Relaxed crystal structures

Ba5Ag2Au2 (Cmce), relaxed in r2SCAN:
{"group": "Cmce", "cell": {"a": 17.15, "b": 8.81, "c": 8.873}, "sites": [["Ba", "4a", 0, 0, 0], ["Ba", "16g", 0.1354, 0.1693, 0.3348], ["Ag", "8d", 0.202, 0, 0], ["Au", "8f", 0, 0.1229, 0.623]]}

Ba6Au3Sb (P21/m), relaxed in r2SCAN:
{"group": "P2_1/m", "cell": {"a": 13.369, "b": 4.833, "c": 13.805, "beta": 107.85}, "sites": [["Ba", "2e", 0.0247, 0.25, 0.3888], ["Ba", "2e", 0.1045, 0.25, 0.9381], ["Ba", "2e", 0.3806, 0.25, 0.5405], ["Ba", "2e", 0.5789, 0.25, 0.9012], ["Ba", "2e", 0.696, 0.25, 0.2424], ["Ba", "2e", 0.7654, 0.25, 0.7291], ["Au", "2e", 0.0628, 0.25, 0.1658], ["Au", "2e", 0.3456, 0.25, 0.9234], ["Au", "2e", 0.816, 0.25, 0.4982], ["Sb", "2e", 0.4497, 0.25, 0.3074]]}

BaPd2Au3 (P6/mmm), relaxed in r2SCAN:
{"group": "P6/mmm", "cell": {"a": 5.655, "c": 4.516}, "sites": [["Ba", "1a", 0, 0, 0], ["Pd", "2c", "1/3", "2/3", 0], ["Au", "3g", 0.5, 0, 0.5]]}

Ba3Ag4Sn4 (Immm), relaxed in r2SCAN:
{"group": "Immm", "cell": {"a": 4.872, "b": 4.876, "c": 27.849}, "sites": [["Ba", "2a", 0, 0, 0], ["Ba", "4j", 0.5, 0, 0.348], ["Ag", "4i", 0, 0, 0.2496], ["Ag", "4j", 0.5, 0, 0.0986], ["Sn", "4i", 0, 0, 0.4489], ["Sn", "4j", 0.5, 0, 0.1987]]}

Ba3Ag4Sn4 (Immm), relaxed in r2SCAN:
{"group": "Immm", "cell": {"a": 16.56, "b": 7.637, "c": 5.022}, "sites": [["Ba", "2d", 0.5, 0, 0.5], ["Ba", "4e", 0.1371, 0, 0], ["Ag", "8n", 0.3359, 0.1857, 0], ["Sn", "4f", 0.2159, 0.5, 0], ["Sn", "4h", 0, 0.1824, 0.5]]}

Ba12PtAu6 (R-3), relaxed in r2SCAN:
{"group": "R-3", "cell": {"a": 14.476, "c": 13.66}, "sites": [["Ba", "18f", 0.0262, 0.2154, 0.3938], ["Ba", "18f", 0.0383, 0.199, 0.8823], ["Pt", "3a", 0, 0, 0], ["Au", "18f", 0.0448, 0.2656, 0.6459]]}

Ba12PtAu6 (Im-3), relaxed in r2SCAN:
{"group": "Im-3", "cell": {"a": 11.468}, "sites": [["Ba", "24g", 0, 0.1766, 0.3015], ["Au", "12e", 0.1289, 0, 0.5], ["Pt", "2a", 0, 0, 0]]}

BaPd3Au2 (Cmmm), relaxed in r2SCAN:
{"group": "Cmmm", "cell": {"a": 5.637, "b": 9.63, "c": 4.494}, "sites": [["Ba", "2a", 0, 0, 0], ["Pd", "4i", 0, 0.3395, 0], ["Pd", "2c", 0.5, 0, 0.5], ["Au", "4f", 0.25, 0.25, 0.5]]}

Ba6Au3Sb (Amm2), relaxed in r2SCAN:
{"group": "Amm2", "cell": {"a": 4.773, "b": 12.704, "c": 12.751}, "sites": [["Ba", "4d", 0, 0.2521, 0.25], ["Ba", "4e", 0.5, 0.1535, 0.0021], ["Ba", "2b", 0.5, 0, 0.3524], ["Ba", "2b", 0.5, 0, 0.6561], ["Au", "4d", 0, 0.1399, 0.5034], ["Au", "2a", 0, 0, 0.8551], ["Sb", "2a", 0, 0, 0.1459]]}
